Relaxed surfaces of HfTiC2 (R-3m)

Miller indices refer to the conventional cell with roughly a = 3.2 Å, c = 15.5 Å. A slab's termination, or an adsorbate's site, needn't be the most stable one. Unless it was free, the lattice is the bulk crystal's, which may come from another functional.

A (10-14) slab (8 C, 4 Hf and 4 Ti atoms), relaxed in RPBE:
16
Lattice="3.2074 0 0 0 6.3926 0 0 0 21.8662" pbc="T T F"
C 0 3.23 7.493
C 0 6.307 7.54
Hf 1.604 1.56 7.574
Ti 1.604 4.787 7.678
C 1.604 1.523 9.819
Hf 0 3.166 9.812
C 1.604 4.828 9.776
Ti 0 6.381 9.826
C 0 0.042 12.047
Ti 1.604 1.576 12.04
C 0 3.13 12.09
Hf 1.604 4.791 12.054
Ti 0 3.17 14.188
Hf 0 0.005 14.292
C 1.604 1.651 14.326
C 1.604 4.727 14.373

A (10-14) slab with O added as an adsorbate (16 C, 8 Hf, 1 O and 8 Ti atoms), relaxed in RPBE with the first 16 atoms held:
33
Lattice="-6.4148 0 0 -3.2074 -6.3926 0 0 0 21.8662" pbc="T T F"
C -6.415 -3.163 6.243
C -3.207 -3.163 6.243
Hf -8.018 -4.833 6.324
Hf -4.811 -4.833 6.324
C -6.415 -0.086 6.29
C -3.207 -0.086 6.29
Ti -4.811 -1.605 6.428
Ti -1.604 -1.605 6.428
C -4.811 -1.565 8.526
C -1.604 -1.565 8.526
C -8.018 -4.87 8.569
C -4.811 -4.87 8.569
Hf -6.415 -3.226 8.562
Hf -3.207 -3.226 8.562
Ti -6.415 -0.011 8.576
Ti -3.207 -0.011 8.576
C -6.421 -6.355 10.795
C -3.201 -6.355 10.795
Ti -8.018 -4.83 10.787
Ti -4.811 -4.838 10.781
C -6.421 -3.261 10.842
C -3.202 -3.261 10.842
Hf -4.811 -1.598 10.794
Hf -1.604 -1.592 10.835
Ti -6.359 -3.278 12.905
Ti -3.263 -3.278 12.905
C -4.811 -4.701 13
Hf -9.607 -6.389 13.072
Hf -6.43 -6.389 13.072
C -8.018 -4.767 13.067
C -4.811 -1.671 13.113
C -1.604 -1.701 13.155
O -1.603 -0.913 14.325

A (10-14) slab with O added as an adsorbate (16 C, 8 Hf, 1 O and 8 Ti atoms), relaxed in RPBE with the first 16 atoms held:
33
Lattice="-6.4148 0 0 -3.2074 -6.3926 0 0 0 21.8662" pbc="T T F"
C -6.415 -3.163 6.243
C -3.207 -3.163 6.243
Hf -8.018 -4.833 6.324
Hf -4.811 -4.833 6.324
C -6.415 -0.086 6.29
C -3.207 -0.086 6.29
Ti -4.811 -1.605 6.428
Ti -1.604 -1.605 6.428
C -4.811 -1.565 8.526
C -1.604 -1.565 8.526
C -8.018 -4.87 8.569
C -4.811 -4.87 8.569
Hf -6.415 -3.226 8.562
Hf -3.207 -3.226 8.562
Ti -6.415 -0.011 8.576
Ti -3.207 -0.011 8.576
C -6.409 -6.35 10.8
C -3.211 -6.345 10.792
Ti -8.03 -4.815 10.777
Ti -4.826 -4.824 10.769
C -6.418 -3.272 10.836
C -3.205 -3.265 10.842
Hf -4.822 -1.603 10.804
Hf -1.586 -1.607 10.823
Ti -3.281 -3.256 12.909
Hf -6.457 -6.342 13.014
Ti -6.394 -3.239 12.968
Hf -3.197 -6.365 13.06
C -8.024 -4.755 13.076
C -4.817 -4.743 13.072
C -4.73 -1.674 13.064
C -1.634 -1.686 13.185
O -7.195 -1.714 14.273
